Relaxed structures from a DFT study of interstitial O in amorphous Ga-Zn oxide (Ga:Zn = 1:5)

They can include metastable forms and reference structures, such as a clean host or a free molecule. Learned potentials proposed many of the starting structures, and made any amorphous part.

A periodic cell (Ga12O79Zn60, charge -2), relaxed in r2SCAN:
151
Lattice="12.428 0 0 0 12.428 0 0 0 12.428" pbc="T T T"
O 9.032 8.897 0.016
Zn 3.041 1.644 0.051
O 5.786 7.757 0.124
Zn 4.782 9.522 0.127
O 3.182 3.613 0.329
Zn 5.92 5.701 0.449
O 0.048 8.143 0.471
O 9.854 3.412 0.593
O 6.343 3.655 0.647
Zn 6.706 12.2 0.834
Zn 7.508 7.895 0.946
Zn 2.73 11.512 0.869
O 0.719 11.692 0.932
O 8.825 11.814 1.141
Zn 8.1 2.749 1.194
Zn 9.441 5.381 1.217
Zn 1.91 4.732 1.306
Zn 0.207 9.89 1.322
O 0.003 4.949 1.363
Ga 9.273 10.084 1.436
O 7.717 6.06 1.584
O 2.206 6.962 1.694
O 2.651 0.894 1.812
Zn 4.696 3.552 1.848
O 3.874 10.106 1.807
Zn 11.219 3.559 1.979
Zn 0.206 6.856 1.967
Zn 0.754 0.652 2.235
O 5.108 5.413 2.314
O 7.902 9.261 2.341
O 10.882 10.069 2.26
Zn 2.747 8.73 2.548
O 6.398 12.329 2.733
O 12.218 2.227 2.855
Zn 8.409 0.166 2.957
O 8.122 2.134 3
Zn 3.484 6.125 3.011
O 9.988 4.645 3.118
Zn 4.957 11.04 3.15
O 2.484 4.423 3.185
O 1.096 9.564 3.163
Zn 6.787 5.559 3.334
O 11.565 7.091 3.49
Zn 3.42 1.142 3.572
O 4.785 2.611 3.594
Ga 11.205 10.983 3.813
Zn 1.006 3.365 3.931
Zn 6.413 1.625 3.953
O 3.572 7.734 4.018
Ga 7.533 8.967 4.046
O 0.181 12.198 3.957
Zn 11.194 1.242 4.201
O 9.81 12.168 4.202
Zn 8.849 3.44 4.311
O 6.815 7.257 4.35
Zn 1.866 11.07 4.341
O 3.642 11.852 4.316
Ga 10.969 5.632 4.377
Zn 0.064 8.463 4.499
O 5.997 9.927 4.487
Zn 3.559 3.675 4.747
O 2.224 2.124 4.849
O 7.27 4.405 4.862
Zn 5.185 8.152 4.955
O 12.288 4.453 5.099
O 11.379 9.902 5.25
O 10.088 2.278 5.357
O 7.168 0.643 5.487
O 8.629 8.828 5.461
Zn 2.612 8.075 5.706
Zn 6.363 11.402 5.681
O 9.883 5.932 5.798
Zn 8.228 6.868 5.782
O 0.899 7.287 5.838
O 2.143 9.918 5.853
Zn 9.017 0.642 6.162
O 2.957 4.631 6.286
Zn 1.183 5.395 6.336
Zn 11.454 3.194 6.418
Ga 9.944 9.694 6.378
Zn 1.992 1.447 6.59
O 4.292 7.902 6.662
Zn 6.938 4.402 6.764
O 9.05 11.13 7.195
O 1.158 12.27 7.234
O 7.12 6.407 7.3
O 5.819 10.749 7.382
Zn 5.057 6.409 7.51
O 10.688 8.436 7.47
Ga 1.808 10.598 7.472
O 0.494 2.49 7.627
Zn 10.502 5.917 7.644
Zn 0.116 7.778 7.579
O 7.657 2.852 7.732
O 3.536 1.537 7.936
Zn 3.564 3.696 7.872
O 10.591 3.986 7.945
O 10.028 1.18 7.957
O 5.281 4.576 7.955
O 0.129 5.817 7.998
Zn 4.763 9.234 8.026
Zn 12.117 0.777 8.139
Zn 4.476 12.189 8.126
O 0.884 9.317 8.447
Ga 9.33 2.825 8.504
O 3.364 10.6 8.582
Zn 7.363 10.899 8.586
Zn 6.495 1.824 8.786
Zn 0.199 4.06 8.946
Zn 9.845 11.876 8.895
Ga 7.367 7.136 9.045
O 9.314 6.541 9.056
O 5.451 7.696 9.078
Zn 9.747 8.449 9.124
O 6.006 0.077 9.318
O 7.857 8.976 9.332
O 11.683 11.763 9.335
Zn 2.451 1.767 9.525
O 2.473 3.779 9.523
Ga 12.274 10.07 9.78
Zn 5.868 4.702 9.862
O 5.659 2.841 10.161
O 8.552 11.513 10.226
O 9.135 3.287 10.297
O 10.973 9.01 10.403
Zn 2.71 10.13 10.426
O 7.214 5.909 10.478
Zn 9.095 5.3 10.556
O 11.98 3.691 10.737
Zn 4.789 7.383 10.851
Zn 5.251 12.037 11.026
O 1.778 1.165 11.108
Ga 2.949 4.603 11.115
Zn 7.896 9.871 11.122
O 0.97 10.547 11.088
O 4.566 5.466 11.173
O 3.273 8.471 11.317
Ga 10.561 2.739 11.381
Zn 0.261 12.4 11.483
O 10.909 0.964 11.611
O 1.579 5.738 11.585
Zn 9.149 0.184 11.748
O 3.733 11.135 11.696
Ga 6.116 2.324 11.814
Zn 12.134 5.252 11.832
O 10.304 6.055 11.995
Zn 10.758 7.969 11.971
O 6.396 10.684 12.055
Zn 1.874 7.575 12.203
O 7.639 1.351 12.27
O 4.936 1.058 12.384

A periodic cell (Ga12O79Zn60, charge -2), relaxed in HSE06:
151
Lattice="12.428 0 0 0 12.428 0 0 0 12.428" pbc="T T T"
O 9.037 8.905 0.021
Zn 3.046 1.654 0.058
O 5.794 7.762 0.124
Zn 4.78 9.527 0.127
O 3.189 3.62 0.334
Zn 5.92 5.707 0.461
O 0.053 8.148 0.472
O 9.856 3.412 0.587
O 6.346 3.649 0.662
Zn 6.711 12.201 0.833
Zn 2.739 11.508 0.876
O 0.727 11.678 0.936
Zn 7.513 7.898 0.95
O 8.828 11.807 1.141
Zn 8.106 2.744 1.194
Zn 9.448 5.386 1.215
Zn 1.918 4.75 1.304
Zn 0.199 9.886 1.35
O 0.008 4.947 1.363
Ga 9.273 10.082 1.44
O 7.724 6.062 1.582
O 2.212 6.96 1.693
O 2.651 0.891 1.811
O 3.877 10.098 1.81
Zn 4.703 3.555 1.863
Zn 11.222 3.559 1.971
Zn 0.21 6.856 1.96
Zn 0.76 0.642 2.236
O 5.111 5.415 2.321
O 7.917 9.253 2.349
O 10.873 10.075 2.269
Zn 2.751 8.726 2.559
O 6.399 12.323 2.73
O 12.218 2.224 2.844
Zn 8.408 0.167 2.95
O 8.122 2.132 3
Zn 3.486 6.128 3.009
O 9.996 4.645 3.111
O 2.486 4.428 3.186
O 1.099 9.551 3.172
Zn 4.956 11.035 3.156
Zn 6.792 5.567 3.335
O 11.578 7.081 3.491
Zn 3.411 1.142 3.575
O 4.784 2.601 3.601
Ga 11.199 10.983 3.819
Zn 6.412 1.612 3.946
Zn 1.004 3.364 3.923
O 0.174 12.19 3.949
O 3.578 7.732 4.021
Ga 7.536 8.961 4.046
Zn 11.187 1.238 4.176
O 9.81 12.169 4.195
Zn 8.851 3.442 4.306
O 3.634 11.849 4.306
Ga 10.971 5.629 4.371
O 6.816 7.261 4.351
Zn 1.858 11.065 4.355
Zn 0.056 8.458 4.509
O 6.011 9.927 4.484
Zn 3.542 3.662 4.747
O 2.21 2.119 4.848
O 7.279 4.414 4.866
Zn 5.188 8.16 4.953
O 12.287 4.453 5.093
O 11.364 9.899 5.248
O 10.098 2.278 5.345
O 7.165 0.635 5.483
O 8.63 8.826 5.457
Zn 2.621 8.084 5.706
Zn 6.374 11.389 5.695
O 9.884 5.934 5.784
Zn 8.227 6.87 5.783
O 0.91 7.293 5.847
O 2.14 9.919 5.866
Zn 9.014 0.65 6.148
O 2.946 4.62 6.288
Zn 1.179 5.4 6.334
Zn 11.449 3.2 6.412
Ga 9.938 9.688 6.378
Zn 1.99 1.455 6.601
O 4.301 7.902 6.66
Zn 6.939 4.401 6.77
O 9.037 11.116 7.19
O 1.155 12.265 7.214
O 7.127 6.41 7.306
O 5.813 10.746 7.389
Zn 5.076 6.425 7.525
O 10.688 8.437 7.466
Ga 1.799 10.598 7.479
O 0.482 2.485 7.633
Zn 10.495 5.916 7.632
Zn 0.119 7.781 7.584
O 7.652 2.849 7.739
O 10.014 1.182 7.939
O 3.529 1.539 7.938
Zn 3.566 3.71 7.877
O 10.578 3.983 7.937
O 5.283 4.585 7.956
O 0.117 5.816 7.994
Zn 4.748 9.235 8.024
Zn 12.104 0.759 8.108
Zn 4.464 12.184 8.135
Ga 9.323 2.821 8.496
O 0.884 9.318 8.454
O 3.352 10.6 8.583
Zn 7.362 10.881 8.582
Zn 6.481 1.83 8.799
Zn 0.149 4.059 8.932
Zn 9.827 11.881 8.878
O 9.314 6.537 9.049
Ga 7.371 7.138 9.048
O 5.457 7.704 9.083
Zn 9.753 8.436 9.122
O 5.991 0.079 9.315
O 7.864 8.97 9.338
O 11.66 11.744 9.289
Zn 2.439 1.801 9.529
O 2.501 3.791 9.536
Ga 12.262 10.077 9.771
Zn 5.865 4.708 9.866
O 5.682 2.851 10.182
O 8.547 11.518 10.221
O 9.147 3.283 10.285
O 10.98 9.001 10.395
Zn 2.7 10.134 10.436
O 7.221 5.911 10.469
Zn 9.099 5.301 10.55
O 11.97 3.692 10.733
Zn 4.792 7.385 10.856
Zn 5.254 12.037 11.033
O 1.788 1.174 11.113
Ga 2.961 4.607 11.125
Zn 7.903 9.877 11.123
O 0.955 10.573 11.064
O 4.572 5.471 11.183
O 3.272 8.473 11.318
Ga 10.559 2.736 11.377
Zn 0.278 12.412 11.499
O 10.908 0.965 11.601
O 1.585 5.73 11.593
Zn 9.15 0.18 11.749
O 3.733 11.135 11.696
Ga 6.12 2.326 11.83
Zn 12.138 5.241 11.836
O 10.31 6.057 11.993
Zn 10.763 7.974 11.969
O 6.398 10.686 12.056
Zn 1.875 7.568 12.199
O 7.642 1.351 12.274
O 4.941 1.061 12.382
